Relaxed structures from a DFT study of gaseous GaBr; name: gallium monobromide

They can include metastable forms and fragments. An ion may have rearranged or come apart. Learned potentials proposed many of the starting structures.

The neutral form of GaBr (1 Br and 1 Ga atoms, singlet), relaxed in ωB97X-D3(BJ):
2
pbc="F F F"
Ga 0.972 -0.313 -0.586
Br -0.972 0.313 0.586

The cation of GaBr (1 Br and 1 Ga atoms, charge +1, doublet), relaxed in ωB97X-D3(BJ):
2
pbc="F F F"
Ga 0.919 -0.284 -0.567
Br -0.919 0.284 0.567

The anion of GaBr (1 Br and 1 Ga atoms, charge -1, doublet), relaxed in ωB97X-D3(BJ):
2
pbc="F F F"
Ga 1.045 -0.323 -0.645
Br -1.045 0.323 0.645
